Relaxed structures from a DFT study of the reaction N-Ta(NtBu)(NEt2)2* + NH3 → N-Ta(NtBu)(NH2)(NEt2)* + HNEt2 (co-reactant's ligand exchange; following N-H* + Ta(NtBu)(NEt2)3 → N-Ta(NtBu)(NEt2)2* + HNEt2; the grafted Ta is bonded to one NH of the surface) on β-Si3N4(0001) with 6.0 NH2 and 6.0 NH per nm²

They can include metastable forms and reference structures, such as a clean host or a free molecule. Learned potentials proposed many of the starting structures, and made any amorphous part.

A slab (C12H76N73Si45Ta), relaxed in r2SCAN+rVV10 with the first 60 atoms held:
207
Lattice="13.1581 0 0 -6.5791 11.3953 0 0 0 27.5" pbc="T T F"
H 10.907 0.976 6
H 6.859 1.361 6
H 1.971 1.461 6
H 4.328 4.775 6
H 0.28 5.159 6
H 8.55 5.26 6
H -2.251 8.573 6
H 6.859 8.958 6
H 1.971 9.058 6
H 4.546 1.866 6.36
H -0.657 2.727 6.36
H 9.268 3.005 6.359
H -2.033 5.664 6.36
H 5.922 6.525 6.36
H 2.69 6.803 6.359
H 4.546 9.463 6.36
H -0.657 10.323 6.36
H -3.89 10.602 6.359
N 8.772 0 7.197
Si 10.487 0.212 7.197
Si 7.731 1.378 7.197
Si 1.52 2.207 7.197
N -0.203 2.392 7.197
N 4.609 2.426 7.197
N 8.752 2.779 7.197
N 2.193 3.798 7.197
Si 3.908 4.011 7.197
Si 1.152 5.177 7.197
Si 8.099 6.006 7.197
N -1.97 6.225 7.197
N 6.376 6.19 7.197
N 2.173 6.577 7.197
N -4.386 7.597 7.197
Si -2.672 7.809 7.197
Si 7.731 8.975 7.197
Si 1.52 9.804 7.197
N -0.203 9.989 7.197
N 4.609 10.023 7.197
N -4.406 10.375 7.197
N 4.386 0 8.649
N 10.985 1.02 8.649
N 1.97 1.372 8.649
N 6.782 1.406 8.649
Si 5.059 1.591 8.649
Si -1.152 2.42 8.649
Si 9.251 3.586 8.649
N -2.193 3.798 8.649
N 4.406 4.818 8.649
N 0.203 5.205 8.649
N 8.549 5.171 8.649
Si -1.52 5.39 8.649
Si 5.427 6.218 8.649
Si 2.672 7.384 8.649
N 4.386 7.597 8.649
N -2.173 8.617 8.649
N 1.97 8.969 8.649
N 6.782 9.003 8.649
Si 5.059 9.188 8.649
Si -1.152 10.017 8.649
Si -3.908 11.183 8.649
Si 10.49 0.201 10.1
Si 7.739 1.388 10.1
Si 1.506 2.207 10.103
N -0.217 2.394 10.093
N 4.615 2.413 10.096
N 8.76 2.791 10.094
N 2.193 3.799 10.133
Si 3.913 3.997 10.101
Si 1.159 5.19 10.101
Si 8.085 6.005 10.103
N -1.964 6.211 10.093
N 6.358 6.19 10.097
N 2.183 6.591 10.097
N -4.387 7.596 10.132
Si -2.665 7.798 10.101
Si 7.738 8.986 10.098
Si 1.506 9.801 10.112
N -0.219 9.985 10.096
N 4.615 10.008 10.095
N -4.399 10.389 10.095
N 2.193 11.393 10.125
N 10.991 1.006 11.547
N 6.795 1.422 11.549
N 1.953 1.374 11.558
Si 5.08 1.583 11.556
Si -1.164 2.408 11.552
Si 9.243 3.597 11.559
N 10.963 3.796 11.646
N 4.407 4.803 11.559
N 0.214 5.221 11.554
N 8.527 5.172 11.557
Si -1.508 5.382 11.553
Si 5.414 6.208 11.556
Si 2.661 7.406 11.559
N -2.17 8.598 11.555
N 1.945 8.972 11.573
N 6.789 9.012 11.551
Si 5.068 9.187 11.558
Si -1.157 10.001 11.562
Si -3.908 11.197 11.556
N 4.383 7.597 11.663
N -2.191 11.393 11.65
N -0.157 2.423 12.934
N 4.567 2.451 12.938
N 8.742 2.731 12.942
N -2.024 6.244 12.932
N 6.417 6.211 12.944
N 2.182 6.509 12.943
N -0.159 10.012 12.947
N 4.562 10.059 12.938
N -4.402 10.316 12.936
Si 10.47 0.241 13.013
Si 7.72 1.361 13.017
Si 1.534 2.201 13.022
Si 3.892 4.012 13.009
Si 1.136 5.152 13.017
Si 8.116 5.998 13.023
Si -2.685 7.815 13.012
Si 7.727 8.954 13
Si 1.54 9.811 13.061
N 8.771 0.005 13.151
N 2.19 3.794 13.187
N 8.766 7.59 13.18
H 4.177 1.816 13.633
H 9.494 2.669 13.63
H -0.501 3.098 13.617
H -2.433 5.61 13.618
H 2.967 6.409 13.583
H 6.085 6.891 13.625
H 4.136 9.441 13.625
H -3.64 10.257 13.612
H -0.501 10.694 13.624
N 10.89 1.141 14.421
N 6.732 1.257 14.418
N 2.096 1.372 14.433
N 4.35 4.897 14.449
N 0.128 5.083 14.415
N 8.674 5.177 14.433
H 1.895 7.995 14.35
N -2.245 8.715 14.413
N 6.722 8.928 14.425
H 11.87 1.371 14.516
H 5.351 5.038 14.529
H -1.267 8.945 14.528
N 2.032 9.001 14.493
H 6.141 9.755 14.513
H 1.798 0.415 14.556
H 8.395 4.217 14.577
H -0.531 5.834 14.562
H 6.109 2.01 14.665
H 7.172 0.83 15.222
H 10.557 0.655 15.253
H 1.998 1.896 15.292
H 4.002 4.424 15.276
H 0.6 4.832 15.271
H 8.646 5.713 15.288
H -2.655 8.393 15.278
H 7.3 8.837 15.253
H 4.016 6.839 15.45
H 4.943 8.174 15.418
N 4.194 7.717 15.945
H -1.556 11.143 15.894
H 12.746 0.008 16.107
H 2.01 6.367 16.311
Ta 2.453 9.308 16.475
H -0.436 8.954 16.569
H 4.597 7.46 16.841
H -2.533 10.122 16.95
N 3.779 10.458 16.932
C -1.619 10.717 16.897
H 6.413 9.88 16.979
H 10.976 1.71 17.053
N 0.9 10.47 17.061
C 6.165 10.937 17.093
H 6.752 1.046 17.243
C -0.414 9.836 17.218
H 8.494 0.854 17.305
H -0.232 6.243 17.404
C 1.929 6.429 17.402
H 0.629 4.694 17.458
H 4.852 0.139 17.613
C 7.556 0.41 17.638
H 0.364 0.01 17.703
C 0.638 5.726 17.817
H 2.784 5.857 17.804
N 1.992 7.832 17.788
C 4.79 11.073 17.762
C 11.078 1.17 17.996
H -0.53 9.448 18.242
H 10.159 1.297 18.569
H 11.894 1.625 18.564
H 0.527 5.687 18.901
H 5.113 9.317 18.987
C 4.854 10.37 19.125
C 7.48 0.452 19.162
C 1.777 8.069 19.21
H 1.832 9.147 19.375
H 7.491 1.486 19.517
H 0.761 7.771 19.507
H -0.013 11.378 19.533
H 3.886 10.419 19.626
H 1.752 11.329 19.607
H 5.605 10.827 19.775
H 3.801 7.633 19.855
H 2.684 6.28 20.068
C 2.777 7.367 20.123
H 2.611 7.657 21.163

A slab (C12H76N73Si45Ta), relaxed in r2SCAN+rVV10 with the first 60 atoms held:
207
Lattice="13.1581 0 0 -6.5791 11.3953 0 0 0 27.5" pbc="T T F"
H 10.907 0.976 6
H 6.859 1.361 6
H 1.971 1.461 6
H 4.328 4.775 6
H 0.28 5.159 6
H 8.55 5.26 6
H -2.251 8.573 6
H 6.859 8.958 6
H 1.971 9.058 6
H 4.546 1.866 6.36
H -0.657 2.727 6.36
H 9.268 3.005 6.359
H -2.033 5.664 6.36
H 5.922 6.525 6.36
H 2.69 6.803 6.359
H 4.546 9.463 6.36
H -0.657 10.323 6.36
H -3.89 10.602 6.359
N 8.772 0 7.197
Si 10.487 0.212 7.197
Si 7.731 1.378 7.197
Si 1.52 2.207 7.197
N -0.203 2.392 7.197
N 4.609 2.426 7.197
N 8.752 2.779 7.197
N 2.193 3.798 7.197
Si 3.908 4.011 7.197
Si 1.152 5.177 7.197
Si 8.099 6.006 7.197
N -1.97 6.225 7.197
N 6.376 6.19 7.197
N 2.173 6.577 7.197
N -4.386 7.597 7.197
Si -2.672 7.809 7.197
Si 7.731 8.975 7.197
Si 1.52 9.804 7.197
N -0.203 9.989 7.197
N 4.609 10.023 7.197
N -4.406 10.375 7.197
N 4.386 0 8.649
N 10.985 1.02 8.649
N 1.97 1.372 8.649
N 6.782 1.406 8.649
Si 5.059 1.591 8.649
Si -1.152 2.42 8.649
Si 9.251 3.586 8.649
N -2.193 3.798 8.649
N 4.406 4.818 8.649
N 0.203 5.205 8.649
N 8.549 5.171 8.649
Si -1.52 5.39 8.649
Si 5.427 6.218 8.649
Si 2.672 7.384 8.649
N 4.386 7.597 8.649
N -2.173 8.617 8.649
N 1.97 8.969 8.649
N 6.782 9.003 8.649
Si 5.059 9.188 8.649
Si -1.152 10.017 8.649
Si -3.908 11.183 8.649
Si 10.492 0.2 10.1
Si 7.738 1.385 10.102
Si 1.504 2.209 10.101
N -0.221 2.394 10.097
N 4.617 2.413 10.095
N 8.761 2.791 10.096
N 2.193 3.799 10.13
Si 3.914 3.997 10.101
Si 1.16 5.19 10.101
Si 8.085 6.008 10.101
N -1.963 6.21 10.097
N 6.36 6.19 10.096
N 2.18 6.593 10.098
N -4.387 7.598 10.128
Si -2.666 7.797 10.1
Si 7.738 8.987 10.098
Si 1.507 9.801 10.114
N -0.218 9.987 10.094
N 4.617 10.009 10.094
N -4.401 10.389 10.093
N 2.195 11.392 10.127
N -2.174 8.603 11.548
N 4.384 0.002 11.642
N 10.991 1 11.555
N 1.949 1.375 11.554
N 6.797 1.414 11.551
Si 5.081 1.585 11.556
Si -1.165 2.408 11.559
Si 9.241 3.603 11.555
N 4.412 4.8 11.555
N 0.217 5.217 11.556
N 8.536 5.182 11.556
Si -1.503 5.389 11.561
Si 5.415 6.205 11.555
Si 2.661 7.405 11.562
N 1.947 8.975 11.579
N 6.793 9.012 11.552
Si 5.072 9.179 11.55
Si -1.164 10.007 11.553
Si -3.91 11.2 11.551
N 10.962 3.801 11.663
N 4.384 7.594 11.653
N -0.155 2.428 12.943
N 4.578 2.453 12.94
N 8.717 2.732 12.931
N 6.423 6.217 12.939
N -2.004 6.265 12.946
N 2.18 6.518 12.947
N -0.169 10.012 12.933
N 4.558 10.045 12.93
N -4.405 10.323 12.932
Si 10.459 0.218 13.012
Si 7.707 1.349 13.03
Si 1.543 2.205 13.019
Si 3.905 4.018 13.016
Si 1.152 5.153 13.013
Si 8.118 6.01 13.02
Si -2.675 7.838 13.017
Si 7.73 8.957 13.004
Si 1.52 9.801 13.067
N 2.201 3.793 13.177
N -4.382 7.598 13.181
N 2.187 11.393 13.163
H 4.184 1.82 13.634
H -0.462 3.151 13.595
H -2.404 5.632 13.636
H 2.95 6.446 13.612
H 6.068 6.871 13.634
H 4.159 9.408 13.616
H -3.64 10.274 13.605
H -0.547 10.63 13.648
H 9.38 2.853 13.687
N 6.754 1.257 14.447
N 2.106 1.376 14.426
H 11.889 1.422 14.444
N 4.334 4.928 14.426
N 0.147 5.058 14.416
N 8.664 5.18 14.442
H 1.715 7.984 14.378
N -2.27 8.763 14.414
N 6.726 8.941 14.427
N 10.995 0.947 14.485
N 1.937 8.976 14.521
H 6.177 9.788 14.512
H 1.801 0.423 14.562
H 5.317 5.104 14.58
H -0.498 5.817 14.578
H 6.077 1.961 14.688
H 8.234 4.291 14.652
H -1.3 8.896 14.67
H 10.324 1.471 15.027
H 7.15 0.76 15.239
H -2.817 8.528 15.23
H 2.047 1.909 15.282
H 3.887 4.601 15.272
H 0.643 4.818 15.263
H 8.693 5.763 15.267
H 7.273 8.799 15.269
H 4.296 10.756 15.661
H 4.756 9.178 15.84
H -1.732 6.756 15.983
H 8.621 2.217 16.225
N 4.171 9.909 16.237
H 3.972 7.202 16.275
Ta 1.894 9.34 16.53
H 0.706 6.632 16.711
C -1.412 6.526 17
N 1.622 11.066 17.003
H 6.279 1.565 17.128
H 10.069 1.637 17.087
H -1.353 5.44 17.1
N 0.086 8.582 17.078
H -1.981 8.992 17.15
C 9.032 1.96 17.205
H 4.54 10.11 17.16
H -0.92 10.381 17.209
C -0.05 7.141 17.315
H 4.598 5.125 17.378
H 2.829 5.297 17.424
C 3.915 7.175 17.37
C -1.038 9.361 17.575
H -2.188 6.875 17.685
H 4.892 7.542 17.735
H 9.025 2.858 17.827
C 3.774 5.713 17.787
N 2.816 8.027 17.799
C 8.202 0.839 17.851
C 6.772 1.353 18.078
H 0.199 6.899 18.359
H 6.178 0.613 18.615
H 6.789 2.272 18.67
H 3.796 5.592 18.871
H 9.862 0.182 19.079
C -1.175 9.369 19.095
C 8.827 0.503 19.213
C 2.538 7.982 19.225
H 1.669 8.619 19.412
H -2.046 9.953 19.401
H 2.244 6.971 19.543
H -1.294 8.36 19.496
H -0.29 9.81 19.558
H 1.699 11.087 19.693
H 4.015 9.452 19.829
H 8.82 1.37 19.88
H 4.561 7.781 20.016
C 3.698 8.444 20.105
H 3.401 8.458 21.156

A slab (C12H76N73Si45Ta), relaxed in r2SCAN+rVV10 with the first 60 atoms held:
207
Lattice="13.1581 0 0 -6.5791 11.3953 0 0 0 27.5" pbc="T T F"
H 10.907 0.976 6
H 6.859 1.361 6
H 1.971 1.461 6
H 4.328 4.775 6
H 0.28 5.159 6
H 8.55 5.26 6
H -2.251 8.573 6
H 6.859 8.958 6
H 1.971 9.058 6
H 4.546 1.866 6.36
H -0.657 2.727 6.36
H 9.268 3.005 6.359
H -2.033 5.664 6.36
H 5.922 6.525 6.36
H 2.69 6.803 6.359
H 4.546 9.463 6.36
H -0.657 10.323 6.36
H -3.89 10.602 6.359
N 8.772 0 7.197
Si 10.487 0.212 7.197
Si 7.731 1.378 7.197
Si 1.52 2.207 7.197
N -0.203 2.392 7.197
N 4.609 2.426 7.197
N 8.752 2.779 7.197
N 2.193 3.798 7.197
Si 3.908 4.011 7.197
Si 1.152 5.177 7.197
Si 8.099 6.006 7.197
N -1.97 6.225 7.197
N 6.376 6.19 7.197
N 2.173 6.577 7.197
N -4.386 7.597 7.197
Si -2.672 7.809 7.197
Si 7.731 8.975 7.197
Si 1.52 9.804 7.197
N -0.203 9.989 7.197
N 4.609 10.023 7.197
N -4.406 10.375 7.197
N 4.386 0 8.649
N 10.985 1.02 8.649
N 1.97 1.372 8.649
N 6.782 1.406 8.649
Si 5.059 1.591 8.649
Si -1.152 2.42 8.649
Si 9.251 3.586 8.649
N -2.193 3.798 8.649
N 4.406 4.818 8.649
N 0.203 5.205 8.649
N 8.549 5.171 8.649
Si -1.52 5.39 8.649
Si 5.427 6.218 8.649
Si 2.672 7.384 8.649
N 4.386 7.597 8.649
N -2.173 8.617 8.649
N 1.97 8.969 8.649
N 6.782 9.003 8.649
Si 5.059 9.188 8.649
Si -1.152 10.017 8.649
Si -3.908 11.183 8.649
Si 10.492 0.2 10.101
Si 7.739 1.385 10.101
Si 1.504 2.209 10.102
N -0.222 2.395 10.098
N 4.616 2.413 10.094
N 8.761 2.79 10.096
N 2.192 3.799 10.13
Si 3.913 3.998 10.101
Si 1.159 5.19 10.101
Si 8.085 6.008 10.101
N -1.963 6.209 10.098
N 6.36 6.19 10.096
N 2.18 6.592 10.098
N -4.387 7.597 10.128
Si -2.665 7.797 10.099
Si 7.739 8.987 10.097
Si 1.508 9.801 10.114
N -0.217 9.987 10.093
N 4.618 10.009 10.094
N -4.401 10.389 10.092
N 2.196 11.392 10.126
N 6.795 1.414 11.548
N -2.172 8.603 11.545
Si -3.91 11.201 11.55
N 4.385 0.002 11.641
N 10.992 1.001 11.559
N 1.948 1.375 11.555
Si 5.08 1.586 11.555
Si -1.165 2.408 11.562
Si 9.239 3.601 11.557
N 4.41 4.8 11.555
N 0.216 5.216 11.557
N 8.535 5.18 11.557
Si -1.504 5.389 11.563
Si 5.414 6.205 11.556
Si 2.661 7.404 11.562
N 1.947 8.973 11.578
N 6.793 9.01 11.551
Si 5.073 9.179 11.55
Si -1.162 10.007 11.553
N 10.961 3.8 11.666
N 4.384 7.594 11.654
N -0.159 2.423 12.949
N 4.579 2.454 12.938
N 8.716 2.728 12.934
N 6.424 6.217 12.939
N -2.002 6.267 12.948
N 2.179 6.517 12.947
N -0.169 10.01 12.933
N 4.561 10.046 12.931
N -4.404 10.323 12.929
Si 10.458 0.218 13.014
Si 7.705 1.344 13.024
Si 1.541 2.202 13.021
Si 3.903 4.018 13.016
Si 1.151 5.153 13.015
Si 8.119 6.008 13.02
Si -2.675 7.84 13.013
Si 7.735 8.956 13
Si 1.521 9.798 13.067
N 2.198 3.792 13.178
N -4.381 7.595 13.177
N 2.187 11.389 13.157
H 4.194 1.821 13.637
H -0.462 3.151 13.598
H -2.412 5.635 13.635
H 2.947 6.451 13.615
H 6.067 6.867 13.637
H 4.151 9.407 13.609
H -3.638 10.272 13.601
H -0.534 10.649 13.637
H 9.405 2.812 13.673
N 6.734 1.228 14.431
N 2.107 1.374 14.427
N 4.333 4.926 14.428
N 0.149 5.06 14.421
N 8.667 5.179 14.439
H 1.707 7.992 14.394
N -2.278 8.781 14.403
N 6.742 8.947 14.43
N 10.957 0.955 14.498
H 11.817 1.486 14.508
N 1.946 8.981 14.523
H 6.209 9.805 14.511
H 1.803 0.421 14.564
H 8.255 4.279 14.637
H 5.317 5.092 14.585
H -0.503 5.815 14.575
H -1.308 8.94 14.642
H 6.097 1.966 14.683
H 10.241 1.355 15.087
H 7.181 0.795 15.233
H -2.809 8.533 15.226
H 2.048 1.908 15.283
H 3.881 4.601 15.272
H 0.647 4.833 15.271
H 8.685 5.755 15.27
H 7.304 8.816 15.264
H 4.376 10.66 15.628
H 4.81 9.068 15.72
H -1.643 6.88 15.916
N 4.263 9.794 16.174
H 4.019 7.145 16.291
H 8.593 2.348 16.371
Ta 1.976 9.35 16.536
H 0.705 6.721 16.815
C -1.427 6.701 16.969
N 1.859 11.094 17.017
H 7.032 2.05 17.142
H -1.438 5.621 17.139
N 0.146 8.698 17.141
H -1.874 9.316 17.082
H 4.682 9.957 17.083
H 10.7 1.135 17.267
C 8.106 2.121 17.323
H 4.604 5.072 17.406
C 3.951 7.131 17.385
C -0.066 7.264 17.367
H -0.691 10.565 17.407
H 2.838 5.269 17.456
H -2.241 7.132 17.556
C -0.946 9.528 17.634
C 3.789 5.674 17.814
H 4.928 7.49 17.757
N 2.857 8 17.792
C 8.643 0.811 17.917
H 8.286 2.955 18.007
C 10.145 0.981 18.195
H 0.105 7.021 18.427
H 10.537 0.089 18.688
H 10.325 1.838 18.85
H 3.813 5.559 18.898
H 6.854 0.459 19.097
C -1.236 9.383 19.127
C 2.559 7.967 19.216
C 7.929 0.555 19.251
H -1.558 8.373 19.386
H 1.676 8.589 19.382
H -2.033 10.069 19.423
H 2.28 6.954 19.54
H -0.351 9.617 19.721
H 1.716 11.024 19.701
H 3.978 9.487 19.831
H 8.106 1.374 19.954
H 4.584 7.837 20.019
C 3.696 8.467 20.104
H 3.393 8.467 21.153

A slab (C12H76N73Si45Ta), relaxed in r2SCAN+rVV10 with the first 60 atoms held:
207
Lattice="13.1581 0 0 -6.5791 11.3953 0 0 0 27.5" pbc="T T F"
H 10.907 0.976 6
H 6.859 1.361 6
H 1.971 1.461 6
H 4.328 4.775 6
H 0.28 5.159 6
H 8.55 5.26 6
H -2.251 8.573 6
H 6.859 8.958 6
H 1.971 9.058 6
H 4.546 1.866 6.36
H -0.657 2.727 6.36
H 9.268 3.005 6.359
H -2.033 5.664 6.36
H 5.922 6.525 6.36
H 2.69 6.803 6.359
H 4.546 9.463 6.36
H -0.657 10.323 6.36
H -3.89 10.602 6.359
N 8.772 0 7.197
Si 10.487 0.212 7.197
Si 7.731 1.378 7.197
Si 1.52 2.207 7.197
N -0.203 2.392 7.197
N 4.609 2.426 7.197
N 8.752 2.779 7.197
N 2.193 3.798 7.197
Si 3.908 4.011 7.197
Si 1.152 5.177 7.197
Si 8.099 6.006 7.197
N -1.97 6.225 7.197
N 6.376 6.19 7.197
N 2.173 6.577 7.197
N -4.386 7.597 7.197
Si -2.672 7.809 7.197
Si 7.731 8.975 7.197
Si 1.52 9.804 7.197
N -0.203 9.989 7.197
N 4.609 10.023 7.197
N -4.406 10.375 7.197
N 4.386 0 8.649
N 10.985 1.02 8.649
N 1.97 1.372 8.649
N 6.782 1.406 8.649
Si 5.059 1.591 8.649
Si -1.152 2.42 8.649
Si 9.251 3.586 8.649
N -2.193 3.798 8.649
N 4.406 4.818 8.649
N 0.203 5.205 8.649
N 8.549 5.171 8.649
Si -1.52 5.39 8.649
Si 5.427 6.218 8.649
Si 2.672 7.384 8.649
N 4.386 7.597 8.649
N -2.173 8.617 8.649
N 1.97 8.969 8.649
N 6.782 9.003 8.649
Si 5.059 9.188 8.649
Si -1.152 10.017 8.649
Si -3.908 11.183 8.649
Si 10.492 0.2 10.1
Si 7.738 1.385 10.102
Si 1.504 2.209 10.101
N -0.221 2.394 10.097
N 4.617 2.413 10.095
N 8.761 2.791 10.096
N 2.192 3.799 10.129
Si 3.914 3.997 10.101
Si 1.16 5.19 10.1
Si 8.085 6.008 10.101
N -1.963 6.21 10.097
N 6.36 6.19 10.096
N 2.18 6.593 10.098
N -4.387 7.598 10.128
Si -2.666 7.797 10.099
Si 7.738 8.987 10.098
Si 1.507 9.801 10.114
N -0.218 9.987 10.094
N 4.617 10.009 10.094
N -4.401 10.389 10.093
N 2.195 11.392 10.127
N -2.174 8.603 11.547
N 4.384 0.002 11.642
N 10.991 1 11.556
N 1.949 1.375 11.554
N 6.797 1.414 11.552
Si 5.081 1.585 11.556
Si -1.165 2.407 11.56
Si 9.241 3.603 11.554
N 4.412 4.799 11.555
N 0.216 5.217 11.555
N 8.536 5.182 11.556
Si -1.504 5.389 11.56
Si 5.414 6.205 11.555
Si 2.661 7.405 11.562
N 1.946 8.974 11.579
N 6.792 9.012 11.552
Si 5.072 9.179 11.551
Si -1.164 10.007 11.553
Si -3.91 11.2 11.551
N 10.962 3.8 11.663
N 4.383 7.594 11.653
N -0.155 2.427 12.943
N 4.578 2.453 12.94
N 8.718 2.732 12.931
N 6.423 6.218 12.938
N -2.004 6.265 12.945
N 2.18 6.517 12.946
N -0.17 10.012 12.933
N 4.558 10.045 12.931
N -4.405 10.323 12.931
Si 10.458 0.218 13.013
Si 7.707 1.349 13.03
Si 1.543 2.204 13.018
Si 3.905 4.018 13.016
Si 1.151 5.152 13.012
Si 8.118 6.01 13.02
Si -2.676 7.837 13.015
Si 7.73 8.958 13.005
Si 1.52 9.801 13.067
N 2.201 3.792 13.176
N -4.383 7.597 13.18
N 2.187 11.392 13.164
H 4.182 1.82 13.634
H -0.463 3.151 13.595
H -2.405 5.632 13.635
H 2.952 6.443 13.61
H 6.069 6.871 13.634
H 4.158 9.408 13.616
H -3.64 10.274 13.605
H -0.549 10.628 13.648
H 9.381 2.852 13.686
N 6.756 1.259 14.448
N 2.106 1.375 14.426
H 11.885 1.423 14.449
N 4.333 4.929 14.425
N 0.146 5.057 14.415
N 8.662 5.179 14.441
H 1.725 7.981 14.373
N -2.271 8.763 14.413
N 6.728 8.942 14.43
N 10.992 0.947 14.487
N 1.939 8.974 14.52
H 6.177 9.789 14.512
H 1.802 0.422 14.561
H 8.233 4.289 14.65
H 5.316 5.105 14.579
H -0.498 5.818 14.576
H 6.075 1.959 14.689
H -1.301 8.892 14.671
H 10.32 1.468 15.03
H 7.148 0.758 15.239
H -2.819 8.525 15.227
H 2.047 1.908 15.282
H 3.884 4.607 15.271
H 0.643 4.819 15.262
H 8.691 5.761 15.268
H 7.278 8.806 15.27
H 4.288 10.754 15.668
H 4.753 9.179 15.842
H -1.738 6.75 15.973
H 8.622 2.206 16.239
N 4.166 9.905 16.242
H 4.002 7.211 16.278
Ta 1.889 9.329 16.53
H 0.698 6.617 16.723
C -1.424 6.518 16.992
N 1.617 11.052 17.011
H 6.279 1.557 17.136
H 10.068 1.615 17.097
H -1.369 5.431 17.09
N 0.079 8.569 17.075
H -1.987 8.987 17.141
C 9.033 1.943 17.218
H 4.535 10.105 17.165
H -0.921 10.372 17.205
C -0.063 7.13 17.316
H 4.639 5.133 17.367
H 2.867 5.283 17.399
C 3.93 7.174 17.371
C -1.044 9.353 17.569
H -2.204 6.868 17.673
H 9.031 2.839 17.844
C 3.803 5.707 17.775
H 4.895 7.552 17.755
N 2.813 8.008 17.791
C 8.199 0.824 17.861
C 6.77 1.342 18.086
H 0.172 6.891 18.364
H 6.173 0.603 18.621
H 6.788 2.26 18.679
H 3.817 5.575 18.858
H 9.855 0.16 19.09
C -1.185 9.36 19.089
C 8.82 0.484 19.223
C 2.516 7.942 19.213
H 1.635 8.563 19.395
H -2.054 9.951 19.393
H 2.232 6.922 19.513
H -1.312 8.352 19.49
H -0.299 9.796 19.555
H 1.689 11.067 19.7
H 8.814 1.348 19.892
H 3.955 9.429 19.865
H 4.533 7.766 20.026
C 3.655 8.41 20.116
H 3.343 8.395 21.162
